Relaxed surfaces of MgMnTe2 (Pna21)

Miller indices refer to the conventional cell with roughly a = 7.8 Å, b = 9.0 Å, c = 7.3 Å. A slab's termination, or an adsorbate's site, needn't be the most stable one. Unless it was free, the lattice is the bulk crystal's, which may come from another functional.

A (120) slab (12 Mg, 12 Mn and 24 Te atoms), relaxed in r2SCAN+rVV10:
48
Lattice="7.3622 0 0 0 17.9747 0 0 0 23.5074" pbc="T T F"
Te 2.87 4.538 6.935
Te 2.82 17.949 6.92
Te 2.882 8.999 7.001
Te 2.84 13.424 6.971
Mg 0.397 4.506 7.934
Mg 0.375 8.991 7.926
Mn 0.447 13.431 8.006
Mn 0.444 17.954 8.01
Mg 3.54 2.243 8.322
Mn 3.525 6.746 8.352
Mn 3.514 11.229 8.389
Mg 3.561 15.711 8.36
Te 6.422 15.694 8.534
Te 6.387 2.201 8.576
Te 6.297 6.741 8.594
Te 6.308 11.258 8.556
Te 2.623 2.182 11.014
Te 2.587 6.716 10.957
Te 2.638 11.282 11.014
Te 2.685 15.732 11.065
Mn 7.255 2.224 11.173
Mn 7.223 6.714 11.172
Mg 7.197 11.227 11.22
Mg 7.238 15.726 11.219
Mn 3.573 -0.001 12.331
Mg 3.557 4.472 12.288
Mg 3.517 8.969 12.288
Mn 3.543 13.483 12.335
Te 6.366 4.464 12.442
Te 6.304 0.042 12.492
Te 6.32 8.913 12.495
Te 6.269 13.482 12.55
Te 2.706 0.023 14.929
Te 2.617 13.457 14.913
Te 2.742 4.505 14.973
Te 2.627 8.939 14.953
Mg 7.243 4.487 15.146
Mn 7.195 8.967 15.12
Mn 7.207 13.451 15.155
Mg 7.222 17.956 15.183
Mn 4.126 2.244 15.496
Mn 4.127 6.767 15.506
Mg 4.057 11.206 15.582
Mg 4.08 15.693 15.569
Te 6.522 6.772 16.538
Te 6.564 11.199 16.506
Te 6.501 2.248 16.587
Te 6.552 15.66 16.57

A (320) slab (20 Mg, 20 Mn and 40 Te atoms), relaxed in r2SCAN+rVV10:
80
Lattice="7.3622 0 0 0 31.1678 0 0 0 23.4069" pbc="T T F"
Te 6.412 4.446 6.979
Te 2.739 7.262 6.961
Te 6.42 12.228 7.031
Te 2.836 15.158 7.044
Te 6.501 27.699 7.032
Te 2.742 30.579 6.989
Te 6.494 19.92 7.076
Te 2.808 22.906 7.105
Mn 0.263 6.684 7.733
Mn 3.959 5.059 7.803
Mg 0.298 14.522 7.774
Mg 3.964 20.556 7.812
Mg 3.954 28.28 7.766
Mn 0.286 29.972 7.813
Mn 4.005 12.929 7.88
Mg 0.289 22.242 7.86
Mg 3.562 0.601 9.331
Mg 7.242 3.261 9.33
Mg 3.561 8.468 9.304
Te 6.384 8.491 9.328
Te 2.625 11.116 9.345
Mn 7.233 11.105 9.34
Te 6.385 0.587 9.413
Te 2.7 3.277 9.402
Mn 3.578 16.203 9.415
Mn 7.253 18.841 9.433
Mg 7.258 26.586 9.434
Te 6.327 16.255 9.47
Te 2.645 18.782 9.483
Mn 3.574 23.956 9.471
Te 6.322 23.943 9.588
Te 2.716 26.563 9.557
Mn 3.589 4.583 11.613
Mg 7.252 7.194 11.63
Te 6.328 4.544 11.665
Te 2.705 7.176 11.664
Mg 3.562 12.311 11.67
Te 6.376 12.269 11.684
Mg 7.243 14.936 11.735
Te 2.695 14.978 11.722
Te 6.387 20.071 11.742
Te 2.647 22.703 11.741
Mn 3.605 27.908 11.749
Te 6.344 27.936 11.735
Te 2.662 30.479 11.671
Mn 7.286 30.507 11.656
Mg 3.572 20.052 11.776
Mn 7.271 22.664 11.793
Te 6.397 0.684 13.849
Te 2.641 3.304 13.818
Mn 7.255 3.291 13.934
Te 6.326 8.465 13.923
Te 2.646 10.993 13.935
Mg 3.577 0.661 13.972
Mn 3.572 8.406 13.973
Mn 7.258 11.044 13.991
Te 6.381 23.971 14.004
Te 2.703 26.659 13.992
Mn 3.552 16.142 14.065
Te 6.306 16.131 14.061
Te 2.703 18.756 14.078
Mg 7.242 18.779 14.102
Mg 3.561 23.986 14.075
Mg 7.243 26.646 14.075
Mg 3.97 5.005 15.545
Mn 0.324 14.318 15.527
Mg 0.283 6.692 15.595
Mg 3.979 12.725 15.631
Mn 0.276 22.189 15.604
Mn 3.966 28.442 15.592
Mg 0.272 30.135 15.64
Mn 3.944 20.563 15.673
Te 6.489 4.341 16.3
Te 2.813 7.327 16.33
Te 6.517 12.088 16.362
Te 2.739 15.019 16.375
Te 6.419 19.985 16.445
Te 2.73 22.801 16.426
Te 6.423 27.836 16.417
Te 2.82 30.715 16.374

A (013) slab (20 Mg, 20 Mn and 40 Te atoms), relaxed in r2SCAN+rVV10 with the first 32 atoms held:
80
Lattice="7.779 0 0 0 27.9925 0 0 0 25.8889" pbc="T T F"
Te 7.1 1.521 10.756
Te 4.569 15.517 10.756
Mn 3.252 13.149 11.037
Mn 0.638 27.145 11.037
Te 3.279 3.71 11.286
Te 0.61 17.706 11.286
Mn 4.527 1.314 11.626
Mn 7.141 15.311 11.626
Te 7.169 5.947 11.895
Te 4.5 19.943 11.895
Mg 0.662 3.486 12.211
Mg 3.228 17.483 12.211
Te 3.21 8.102 12.55
Te 0.679 22.098 12.55
Mg 4.551 5.669 12.806
Mg 7.117 19.666 12.806
Te 7.1 10.206 13.123
Te 4.569 24.202 13.123
Mn 0.638 7.838 13.404
Mn 3.252 21.834 13.404
Te 3.279 12.395 13.653
Te 0.61 26.391 13.653
Mn 4.527 10 13.994
Mn 7.141 23.996 13.994
Te 4.5 0.636 14.263
Te 7.169 14.632 14.263
Mg 0.662 12.172 14.579
Mg 3.228 26.168 14.579
Te 0.679 2.791 14.917
Te 3.21 16.787 14.917
Mg 7.117 0.359 15.174
Mg 4.551 14.355 15.174
Te 4.202 2.662 7.034
Te 7.466 16.658 7.034
Te 0.756 4.509 7.865
Te 3.134 18.505 7.865
Te 4.776 6.987 8.365
Te 6.892 20.983 8.365
Mg 6.402 2.968 8.486
Mn 3.391 4.774 8.541
Mg 5.266 16.965 8.486
Mn 0.498 18.77 8.541
Te 0.751 9.027 8.887
Te 3.139 23.023 8.887
Mg 2.349 2.046 8.964
Mg 1.541 16.042 8.964
Mn 7.324 6.654 9.094
Mn 4.345 20.65 9.094
Te 4.563 11.444 9.479
Te 7.105 25.441 9.479
Mg 3.373 8.98 9.626
Mg 0.516 22.976 9.626
Te 0.755 13.549 10.118
Te 3.135 27.546 10.118
Mg 7.156 10.996 10.152
Mg 4.513 24.992 10.152
Mn 7.17 5.114 14.673
Mn 4.498 19.11 14.673
Mg 3.281 7.261 15.413
Mg 0.609 21.257 15.413
Te 4.613 4.882 15.458
Te 7.055 18.879 15.458
Mn 3.232 2.498 15.901
Mn 0.658 16.494 15.901
Mg 7.184 9.517 16.048
Mg 4.485 23.513 16.048
Te 0.625 7.053 16.065
Te 3.264 21.049 16.065
Mn 3.345 11.756 16.535
Mn 0.544 25.752 16.535
Te 4.525 9.338 16.68
Te 7.144 23.334 16.68
Te 0.744 11.544 17.28
Mn 7.136 13.973 17.258
Te 3.146 25.54 17.28
Mn 4.533 27.97 17.258
Te 4.529 13.696 17.817
Te 7.14 27.692 17.817
Te 3.22 1.882 18.374
Te 0.67 15.879 18.374

A (122) slab (16 Mg, 16 Mn and 32 Te atoms), relaxed in r2SCAN+rVV10 with the first 24 atoms held:
64
Lattice="11.6294 0 0 -4.6607 16.5689 0 0 0 26.5269" pbc="T T F"
Mg 5.505 0.153 11.333
Mg 7.257 4.298 11.34
Mn -0.901 12.56 11.347
Mn 8.993 8.419 11.352
Te 1.425 11.616 12.4
Te 3.22 15.773 12.44
Te 9.582 3.299 12.511
Te -0.359 7.426 12.47
Mn 3.179 3.569 13.129
Mn 4.914 7.709 13.123
Mg 6.659 11.827 13.126
Mg -3.219 15.972 13.133
Te 5.456 5.05 13.341
Te 7.24 9.11 13.318
Te 3.768 0.922 13.382
Te -2.595 13.267 13.358
Mn 8.993 1.115 14.028
Mn -0.901 5.255 14.022
Mg 0.844 9.418 14.008
Mg 2.596 13.563 14.016
Te 11.271 0.122 15.146
Te 1.425 4.312 15.076
Te 3.22 8.469 15.116
Te 4.922 12.564 15.187
Te 2.43 1.394 6.981
Te 3.956 15.469 7.939
Te 10.046 3.215 7.964
Te 0.305 7.153 7.975
Te 2.196 11.193 7.998
Mg 1.893 13.802 8.526
Mn 8.19 1.427 8.555
Mg -0.019 9.771 8.702
Mn 9.823 5.767 8.824
Mn 3.451 2.762 8.886
Mn -2.454 16.249 8.874
Te 5.984 2.394 9.804
Te -0.393 14.749 9.827
Te 7.584 6.62 9.935
Te -2.244 10.708 9.97
Mg -0.233 2.529 10.211
Mg 1.545 6.866 10.395
Mn 3.33 10.834 10.446
Mn 4.897 14.858 10.401
Te 3.901 8.206 10.745
Te 5.583 12.306 10.662
Te -4.436 16.397 10.705
Te 2.026 4.077 10.764
Mg 7.728 4.069 14.88
Mg 3.607 5.836 15.305
Mn 5.517 9.893 15.496
Mn 7.152 14.06 15.451
Mn 5.223 0.521 15.735
Mg 1.886 1.652 15.732
Mg 8.567 8.299 15.695
Mn -1.322 12.774 15.721
Te 7.547 1.703 16.19
Te 9.331 5.76 16.245
Te -0.838 10.126 16.207
Te 0.891 14.315 16.164
Te 6.693 9.005 17.726
Mg -3.041 10.847 17.657
Mg -1.117 15.31 17.713
Te 3.593 1.387 17.819
Te -3.209 13.568 17.81

A (122) slab (24 Mg, 24 Mn and 48 Te atoms), relaxed in r2SCAN+rVV10 with the first 24 atoms held:
96
Lattice="11.6294 0 0 -4.6607 16.5689 0 0 0 31.8783" pbc="T T F"
Mn 8.993 1.115 14.028
Mn -0.901 5.255 14.022
Mg 0.844 9.418 14.008
Mg 2.596 13.563 14.016
Te 11.271 0.122 15.146
Te 1.425 4.312 15.076
Te 3.22 8.469 15.116
Te 4.922 12.564 15.187
Mn 4.914 0.405 15.799
Mg 6.659 4.523 15.801
Mg 8.411 8.668 15.809
Mn -1.482 12.834 15.805
Te 7.24 1.806 15.993
Te 9.035 5.963 16.034
Te 0.795 14.314 16.016
Te -0.893 10.187 16.058
Mg 0.844 2.114 16.684
Mg 2.596 6.258 16.691
Mn 4.333 10.38 16.704
Mn 6.068 14.52 16.698
Te 3.22 1.164 17.792
Te 6.61 9.386 17.821
Te -3.236 13.576 17.751
Te 4.922 5.259 17.863
Te 2.552 1.347 7.026
Te 3.864 15.514 7.944
Te 10.11 3.169 7.978
Te 0.317 7.137 7.986
Te 2.122 11.228 7.955
Mn 8.147 1.488 8.541
Mg 1.809 13.829 8.523
Mg -0.065 9.762 8.643
Mn 9.806 5.737 8.729
Mn -2.397 16.239 8.945
Mn 3.509 2.739 8.951
Te 7.572 6.68 9.782
Te 6.024 2.432 9.914
Te -2.307 10.7 9.869
Te -0.411 14.69 9.964
Mg -0.328 2.579 10.361
Mg 1.488 6.83 10.436
Mn 3.199 10.861 10.419
Mn 4.869 14.922 10.371
Te 5.454 12.34 10.567
Te 3.811 8.247 10.686
Te -4.459 16.42 10.703
Te 2.015 4.056 10.788
Mg 7.289 4.487 11.347
Mn 8.956 8.433 11.274
Mg 5.538 0.134 11.382
Mn -0.982 12.41 11.407
Te -0.4 7.43 12.538
Te 1.411 11.623 12.474
Te 3.248 15.771 12.497
Te 9.566 3.306 12.559
Mg 6.612 11.789 12.93
Mn 4.916 7.757 13.003
Mn 3.237 3.566 13.114
Mg -3.202 15.924 13.078
Te 5.448 5.091 13.441
Te 7.247 9.116 13.395
Te 3.75 0.909 13.451
Te -2.656 13.238 13.459
Mg 8.44 1.412 18.375
Mn -1.449 5.477 18.376
Mn 0.234 9.789 18.422
Mg 1.944 13.802 18.394
Te 2.599 11.083 18.808
Te 4.356 15.235 18.827
Te 10.822 2.857 18.877
Te 0.853 7.044 18.912
Mg 7.771 11.391 19.314
Mg -1.968 15.488 19.309
Mn 4.44 2.971 19.394
Mn 6.135 7.238 19.393
Mg 3.149 5.977 20.32
Te 8.45 6.135 20.453
Te -1.425 10.522 20.55
Te 6.788 2.039 20.568
Te 0.355 14.491 20.642
Mg -1.154 7.854 20.656
Mn 2.589 15.987 20.894
Mn 0.915 11.849 20.975
Mn 5.687 14.702 21.146
Mn 0.696 2.419 21.184
Mg 9.039 3.527 21.166
Mg 3.95 10.206 21.17
Te -3.689 16.193 21.502
Te 3.038 3.585 21.584
Te 4.773 7.682 21.648
Te 6.162 12.046 21.581
Mg 10.644 0.624 23.122
Mg 3.977 12.796 23.061
Te 2.096 10.936 23.189
Te -0.915 3.266 23.285
Te 3.849 15.504 23.268

A (113) slab (20 Mg, 20 Mn and 40 Te atoms), relaxed in r2SCAN+rVV10 with the first 30 atoms held:
80
Lattice="11.8977 0 0 3.3605 19.1311 0 0 0 25.4614" pbc="T T F"
Te 12.324 2.799 10.606
Te 4.659 11.817 10.834
Mg 6.35 14.028 10.943
Mn 7.221 4.016 11.137
Te 8.033 1.418 11.252
Te 12.26 10.5 11.383
Mg 13.992 12.678 11.506
Mg 2.992 2.671 11.69
Te 3.839 0.018 11.835
Te 8.058 9.216 11.989
Mn 9.763 11.338 12.072
Mg 10.634 1.32 12.253
Te 14.896 17.814 12.322
Te 3.865 7.816 12.572
Mn 5.524 9.974 12.641
Mn 9.734 19.078 12.833
Te 10.599 16.497 12.871
Te 11.471 6.385 13.099
Mg 13.161 8.596 13.208
Mn 5.495 17.714 13.402
Te 6.307 15.116 13.517
Te 7.174 5.068 13.648
Mg 8.906 7.245 13.771
Mg 13.164 16.369 13.955
Te 14.011 13.716 14.101
Te 2.972 3.783 14.254
Mn 4.677 5.905 14.337
Mg 8.909 15.019 14.518
Te 9.81 12.382 14.587
Te 10.676 2.383 14.838
Te 2.817 1.232 7.425
Te 13.535 11.088 7.399
Te 9.957 9.325 7.788
Te 13.877 18.451 7.804
Te 5.415 8.337 8.221
Mg 3.472 13.409 8.334
Te 9.541 17.164 8.417
Mn 0.455 1.038 8.537
Mn 3.956 10.563 8.526
Mn 2.435 3.609 8.678
Mn 12.442 8.922 8.713
Te 1.373 6.291 8.764
Mg 11.04 11.583 8.869
Te 5.346 15.792 9.005
Mg 7.031 18.159 9.029
Mg 11.506 18.887 9.065
Mg 7.985 8.079 9.252
Te 8.81 5.406 9.519
Te 13.12 14.642 9.711
Mn 14.816 16.774 9.69
Mg 3.925 6.778 9.886
Te 4.732 4.083 10.032
Te 9.006 13.169 10.18
Mn 10.495 15.424 10.235
Mn 11.295 5.455 10.454
Mg 3.818 1.26 14.737
Mg 8.037 10.374 14.838
Mn 12.344 4.53 15.033
Mn 14.796 18.965 15.035
Te 5.405 11.022 15.139
Mn 4.623 13.636 15.181
Te 6.444 0.987 15.352
Mg 8.146 3.209 15.586
Mg 3.827 8.841 15.722
Mn 10.549 17.562 15.669
Te 13.073 9.552 15.794
Mn 12.289 12.239 15.828
Mn 11.434 7.381 15.914
Te 5.396 18.732 15.957
Te 8.898 8.296 16.353
Mn 7.182 6.175 16.519
Te 13.138 17.464 16.506
Mg 6.398 16.22 16.616
Te 4.587 6.556 16.931
Te 9.045 15.94 17.087
Mg 13.955 14.801 17.259
Te 11.826 5.273 17.458
Te 4.735 14.421 17.716
Te 8.59 4.485 17.926
Te 12.123 13.179 18.213

A (103) slab (20 Mg, 20 Mn and 40 Te atoms), relaxed in r2SCAN+rVV10 with the first 29 atoms held:
80
Lattice="9.0023 0 0 0 24.4706 0 0 0 25.7746" pbc="T T F"
Te 5.661 9.826 10.753
Mg 3.382 11.372 11.195
Mn 7.872 11.351 11.209
Te 3.341 19.648 11.514
Te 7.911 19.563 11.473
Mg 7.883 22.345 11.593
Mn 3.371 22.37 11.593
Te 3.41 6.163 11.841
Te 7.842 6.117 11.923
Mn 5.631 7.642 12.379
Mg 1.119 7.663 12.365
Te 5.592 15.853 12.644
Te 1.16 15.939 12.685
Mg 5.62 18.636 12.764
Mn 1.13 18.661 12.763
Te 1.091 2.454 13.011
Te 5.661 2.408 13.093
Mn 7.872 3.933 13.549
Mg 3.382 3.954 13.536
Te 7.911 12.144 13.814
Te 3.341 12.229 13.855
Mg 7.883 14.926 13.934
Mn 3.371 14.951 13.933
Te 3.41 23.215 14.181
Te 7.842 23.169 14.263
Mg 1.119 0.244 14.706
Mn 5.631 0.224 14.719
Te 5.592 8.435 14.984
Te 1.16 8.52 15.025
Te 7.824 20.836 7.148
Te 3.416 20.869 7.093
Te 1.186 6.032 7.571
Te 5.604 6.181 7.77
Mg 1.13 21.7 8.219
Te 1.055 17.216 8.257
Mn 5.615 21.589 8.341
Te 5.67 17.167 8.461
Mn 1.502 8.263 8.739
Mg 3.353 18.598 8.739
Mg 4.419 8.361 8.77
Mn 7.868 18.656 8.802
Mn 3.387 5.163 8.897
Te 7.924 2.519 9.006
Mg 7.893 5.239 8.962
Te 3.33 2.537 9.131
Te 3.4 13.411 9.446
Te 7.844 13.437 9.657
Mg 1.149 14.959 9.721
Mn 5.599 14.908 9.808
Mg 5.657 1.623 10.145
Mn 1.1 1.638 10.204
Te 5.599 23.345 10.442
Te 1.156 23.409 10.454
Te 1.095 9.865 10.741
Mn 3.37 7.03 14.56
Mg 7.897 7.028 14.75
Mg 5.617 11.21 15.129
Mn 1.114 11.266 15.158
Te 1.085 19.498 15.302
Mn 5.617 16.696 15.365
Mg 1.102 16.784 15.513
Te 5.675 19.407 15.485
Mn 1.118 3.309 15.695
Mg 5.589 3.238 15.931
Mg 3.367 20.855 16.01
Mn 7.895 20.872 16.034
Te 7.9 4.713 16.22
Te 3.321 4.835 16.186
Te 7.812 15.702 16.626
Te 3.417 15.768 16.589
Mn 7.897 12.966 16.702
Mg 3.388 13.022 16.936
Mn 3.324 23.964 16.983
Mg 7.98 23.932 17.223
Te 1.188 1.199 17.322
Te 5.598 0.917 17.392
Te 1.067 11.828 17.74
Te 5.702 11.85 17.761
Te 8.478 21.622 18.479
Te 2.791 21.926 18.462

A (100) slab (8 Mg, 8 Mn and 16 Te atoms), relaxed in r2SCAN+rVV10:
32
Lattice="7.3622 0 0 0 9.0023 0 0 0 27.3469" pbc="T T F"
Te 6.609 7.834 6.929
Te 6.549 3.402 6.981
Mg 4.108 7.854 7.855
Mn 4.162 3.405 8.028
Mg 7.26 1.104 8.358
Mn 7.23 5.622 8.362
Te 2.752 1.158 8.535
Te 2.663 5.599 8.494
Te 6.333 1.091 11.04
Te 6.369 5.658 10.991
Mn 3.607 1.133 11.132
Mg 3.57 5.63 11.146
Mg 7.249 3.383 12.338
Mn 7.253 7.87 12.317
Te 2.686 3.334 12.449
Te 2.62 7.929 12.386
Te 6.367 7.836 14.898
Mn 3.572 3.369 15.03
Te 6.301 3.428 14.96
Mg 3.568 7.884 15.009
Mg 7.251 1.129 16.201
Mn 7.288 5.634 16.215
Te 2.652 5.592 16.306
Te 2.688 1.157 16.356
Te 6.433 5.659 18.812
Te 6.344 1.098 18.852
Mn 3.549 1.121 18.985
Mg 3.579 5.605 18.989
Mn 0.481 7.907 19.319
Mg 0.427 3.353 19.492
Te 2.928 3.333 20.417
Te 2.868 7.903 20.366

A (210) slab (12 Mg, 12 Mn and 24 Te atoms), relaxed in r2SCAN+rVV10 with the first 16 atoms held:
48
Lattice="7.3622 0 0 0 19.6133 0 0 0 24.4175" pbc="T T F"
Mn 3.688 6.955 10.73
Te 6.41 6.93 10.771
Mg 0 9.538 11.031
Te 2.794 9.507 11.063
Te 6.475 14.643 11.601
Mg 3.681 14.687 11.601
Mg 0 17.267 11.928
Te 2.794 17.311 11.928
Mg 3.681 2.803 12.498
Te 6.475 2.834 12.466
Mn 0.006 5.386 12.798
Te 2.729 5.411 12.757
Mn 3.688 10.555 13.412
Te 6.41 10.601 13.422
Mn 0.006 13.136 13.687
Te 2.729 13.089 13.677
Te 6.554 15.042 7.046
Te 2.952 17.962 7.335
Te 6.601 3.185 7.848
Mn 4.146 15.671 7.939
Mg 0.409 17.263 7.999
Te 2.924 6.157 8.253
Mg 4.068 3.729 8.647
Te 6.646 10.95 8.754
Mg 0.397 5.407 8.886
Mn 7.288 13.541 9.185
Te 2.727 13.699 9.162
Mg 4.099 11.33 9.469
Mn 3.693 18.804 9.784
Te 6.444 18.856 9.837
Mn 0.001 1.827 10.054
Te 2.755 1.756 10.091
Mn 3.659 18.241 14.372
Te 6.413 18.233 14.355
Te 2.807 1.231 14.625
Mg 7.343 1.251 14.651
Mg 0.422 8.791 14.953
Te 6.468 6.381 15.18
Mg 3.608 6.558 15.212
Mg 4.074 14.639 15.545
Mn 0.418 16.265 15.621
Te 2.968 9.204 15.651
Te 6.624 13.941 16.163
Mn 4.065 2.855 16.396
Mn 0.441 4.421 16.5
Te 2.843 16.849 16.53
Te 6.531 2.179 17.119
Te 2.866 4.996 17.391

A (102) slab (16 Mg, 16 Mn and 32 Te atoms), relaxed in r2SCAN+rVV10 with the first 22 atoms held:
64
Lattice="9.0023 0 0 0 17.2119 0 0 0 27.6004" pbc="T T F"
Mn 1.13 5.724 11.859
Mg 5.62 5.7 11.863
Te 5.592 2.927 12.122
Te 1.16 3.017 12.151
Te 3.41 10.429 12.644
Te 7.842 10.395 12.732
Mg 1.119 11.986 12.96
Mn 5.631 11.968 12.977
Mn 3.371 2.209 13.522
Mg 7.883 2.184 13.526
Te 7.911 16.623 13.786
Te 3.341 16.713 13.815
Te 1.091 6.914 14.308
Te 5.661 6.879 14.396
Mg 3.382 8.471 14.624
Mn 7.872 8.452 14.64
Mn 1.13 15.905 15.186
Mg 5.62 15.88 15.19
Te 5.592 13.107 15.449
Te 1.16 13.197 15.478
Te 3.41 3.398 15.972
Te 7.842 3.364 16.059
Te 3.374 13.717 7.391
Te 5.669 3.741 7.649
Te 1.054 3.76 7.564
Mg 3.344 4.709 8.615
Te 5.617 9.721 8.597
Te 1.162 9.827 8.633
Mn 7.875 4.738 8.674
Mg 5.206 12.361 8.835
Mn 1.624 12.405 8.888
Te 7.787 0.1 9.202
Mg 0.993 1.701 9.42
Mn 5.715 1.773 9.512
Te 3.394 0.521 9.834
Mg 3.371 15.064 9.815
Mn 3.386 9.339 10.061
Mg 7.884 9.372 10.075
Te 3.341 6.629 10.645
Te 7.91 6.59 10.655
Te 5.664 13.909 11.131
Te 1.04 13.956 11.055
Mn 7.841 15.592 11.204
Mg 1.064 4.887 16.163
Mn 5.668 4.914 16.304
Mg 3.341 0.556 16.471
Mn 1.119 8.037 16.924
Mn 3.374 12.347 16.869
Mg 7.894 12.323 16.869
Mg 5.595 8.127 17.127
Te 7.929 9.516 17.158
Te 3.292 9.583 17.186
Te 1.024 17.047 17.675
Te 5.573 16.947 17.78
Mn 7.775 1.297 18.122
Mn 5.573 14.264 18.242
Mn 3.408 4.672 18.374
Mg 1.105 14.415 18.496
Te 1.177 6.044 18.777
Te 5.649 5.978 18.858
Mg 7.943 4.319 18.965
Te 3.4 13.214 19.369
Te 7.791 13.302 19.398
Te 7.829 2.258 20.534

A (110) slab (8 Mg, 8 Mn and 16 Te atoms), relaxed in r2SCAN+rVV10 with the first 12 atoms held:
32
Lattice="7.3622 0 0 0 11.8977 0 0 0 25.1038" pbc="T T F"
Te 6.475 2.114 10.541
Mg 3.681 2.094 10.581
Mg 0 8.909 11.582
Te 2.794 8.951 11.569
Mg 3.681 6.35 12.044
Te 6.475 6.307 12.058
Mg 0 1.266 13.046
Te 2.794 1.247 13.086
Mn 3.688 10.61 13.535
Te 6.41 10.599 13.581
Te 2.729 5.448 14.505
Mn 0.006 5.495 14.5
Te 2.971 8.227 7.026
Te 6.536 5.327 7.533
Mg 0.44 7.707 7.832
Mn 4.121 6.174 8.243
Te 2.909 0.499 8.449
Te 6.415 9.762 9.091
Mn 3.611 9.872 9.085
Mn 0.45 0.161 9.255
Te 2.733 4.685 10.033
Mn 7.339 4.672 10.019
Te 6.423 2.974 15.027
Mn 3.67 2.933 15.082
Mg 4.097 7.391 15.879
Mn 7.296 9.63 16.024
Te 2.721 9.771 15.951
Te 6.657 7.065 16.586
Mg 0.386 1.529 16.99
Mg 4.104 11.8 17.251
Te 2.911 2.312 17.596
Te 6.606 11.238 18.102

A (010) slab (8 Mg, 8 Mn and 16 Te atoms), relaxed in r2SCAN+rVV10:
32
Lattice="7.3622 0 0 0 7.779 0 0 0 30.1433" pbc="T T F"
Te 2.863 4.434 6.979
Te 6.467 7.319 7.035
Mg 0.339 5.018 7.792
Mn 4.016 6.677 7.824
Mg 3.623 3.234 9.337
Te 2.671 0.599 9.446
Mn 7.281 0.618 9.36
Te 6.438 3.223 9.493
Te 6.412 7.097 11.623
Te 2.677 4.488 11.682
Mn 7.309 4.518 11.729
Mg 3.611 7.12 11.756
Mg 7.288 0.652 13.91
Mn 3.616 3.256 13.918
Te 6.339 3.271 13.936
Te 2.718 0.687 14.016
Te 2.718 4.575 16.126
Mg 7.288 4.541 16.232
Mn 3.616 7.145 16.225
Te 6.339 7.159 16.205
Mn 7.309 0.627 18.413
Mg 3.611 3.228 18.387
Te 2.677 0.597 18.461
Te 6.411 3.206 18.518
Te 6.437 7.11 20.649
Te 2.67 4.486 20.696
Mn 7.28 4.505 20.781
Mg 3.622 7.121 20.806
Mn 4.014 2.787 22.32
Mg 0.337 1.126 22.35
Te 6.467 3.428 23.107
Te 2.862 0.543 23.164

A (121) slab (12 Mg, 12 Mn and 24 Te atoms), relaxed in r2SCAN+rVV10 with the first 16 atoms held:
48
Lattice="10.7105 0 0 -0.5892 13.9789 0 0 0 26.1717" pbc="T T F"
Mg 10.525 2.776 12.115
Mg 7.7 6.278 12.125
Mn 4.887 9.756 12.137
Mn 2.063 13.244 12.13
Mn 6.109 2.095 12.702
Mn 3.284 5.584 12.695
Mg 0.481 9.069 12.701
Mg 8.366 12.572 12.711
Te 8.591 1.259 13.446
Te 5.766 4.709 13.393
Te 3.036 8.204 13.393
Te 0.211 11.742 13.445
Te 4.217 0.572 13.934
Te 1.392 4.111 13.986
Te 9.283 7.534 14.047
Te 6.458 10.984 13.994
Te 9.253 1.689 6.869
Mn 10.087 0.29 8.847
Mn 8.108 2.85 8.848
Te 0.263 8.925 9.929
Te 8.07 12.242 9.932
Te 5.825 1.854 9.965
Mg 3.274 2.923 10.002
Te 3.169 5.579 9.956
Mn 0.632 6.312 10.091
Mg 5.458 13.08 10.066
Mn 8.423 9.53 10.226
Te 1.36 1.06 10.526
Te 9.264 4.652 10.476
Te 6.302 8.073 10.526
Te 3.417 11.481 10.592
Mg 2.061 1.743 15.13
Mn 7.653 9.122 15.592
Mn -0.081 5.741 15.736
Mg 4.905 12.642 15.653
Mg 6.944 5.595 15.78
Mg 3.581 8.285 16.111
Mn 0.526 11.996 16.133
Mn 8.766 1.732 16.153
Te 2.94 11.041 16.983
Te 0.558 0.575 17.069
Te 8.871 4.216 17.08
Te 6.031 7.728 17.169
Te 9.287 10.388 17.443
Te 6.791 0.32 17.457
Te 1.73 6.703 17.508
Mg 8.459 12.937 17.556
Mg 1.007 9.228 17.749

A (102) slab (16 Mg, 16 Mn and 32 Te atoms), relaxed in r2SCAN+rVV10 with the first 24 atoms held:
64
Lattice="9.0023 0 0 0 17.2119 0 0 0 27.1362" pbc="T T F"
Mn 1.13 2.575 11.365
Mg 5.62 2.551 11.369
Te 5.592 16.99 11.629
Te 1.16 17.08 11.658
Te 7.842 7.246 12.239
Te 3.41 7.28 12.151
Mg 1.119 8.837 12.467
Mn 5.631 8.819 12.483
Mg 7.883 16.247 13.033
Mn 3.371 16.271 13.029
Te 7.911 13.474 13.293
Te 3.341 13.564 13.322
Te 1.091 3.765 13.815
Te 5.661 3.73 13.903
Mg 3.382 5.322 14.131
Mn 7.872 5.303 14.147
Mg 5.62 12.731 14.697
Mn 1.13 12.756 14.693
Te 1.16 10.048 14.985
Te 5.592 9.958 14.956
Te 3.41 0.249 15.478
Te 7.842 0.214 15.566
Mg 1.119 1.806 15.794
Mn 5.631 1.787 15.811
Te 1.093 0.555 7.096
Te 5.709 0.54 7.172
Te 1.14 6.583 8.028
Mg 3.384 1.545 8.08
Te 5.527 6.72 8.115
Mn 7.914 1.49 8.246
Te 3.461 14.259 8.639
Te 7.848 14.249 8.78
Mg 4.432 9.059 8.909
Mn 1.507 8.936 8.956
Mg 1.165 15.725 9.001
Mn 5.647 15.782 9.056
Mn 3.332 6.116 9.572
Mg 7.82 6.232 9.554
Te 3.343 3.444 10.124
Te 7.906 3.449 10.132
Te 5.688 10.792 10.649
Te 1.153 10.911 10.609
Mn 7.866 12.489 10.714
Mg 3.483 12.554 10.712
Mn 1.098 4.972 16.419
Mn 3.377 9.23 16.397
Mg 7.891 9.205 16.387
Te 7.883 6.412 16.626
Mg 5.589 4.948 16.725
Te 3.315 6.471 16.662
Te 1.09 13.878 17.096
Te 5.664 13.887 17.245
Mg 3.351 15.368 17.605
Mn 7.906 15.374 17.616
Mn 5.599 11.227 17.846
Mg 1.104 11.318 18.09
Mn 3.312 1.34 18.18
Te 1.177 3.061 18.276
Mg 7.987 1.331 18.433
Te 5.6 2.772 18.384
Te 3.418 10.119 18.898
Te 7.797 10.155 18.931
Te 2.784 16.72 19.91
Te 8.478 16.4 19.957
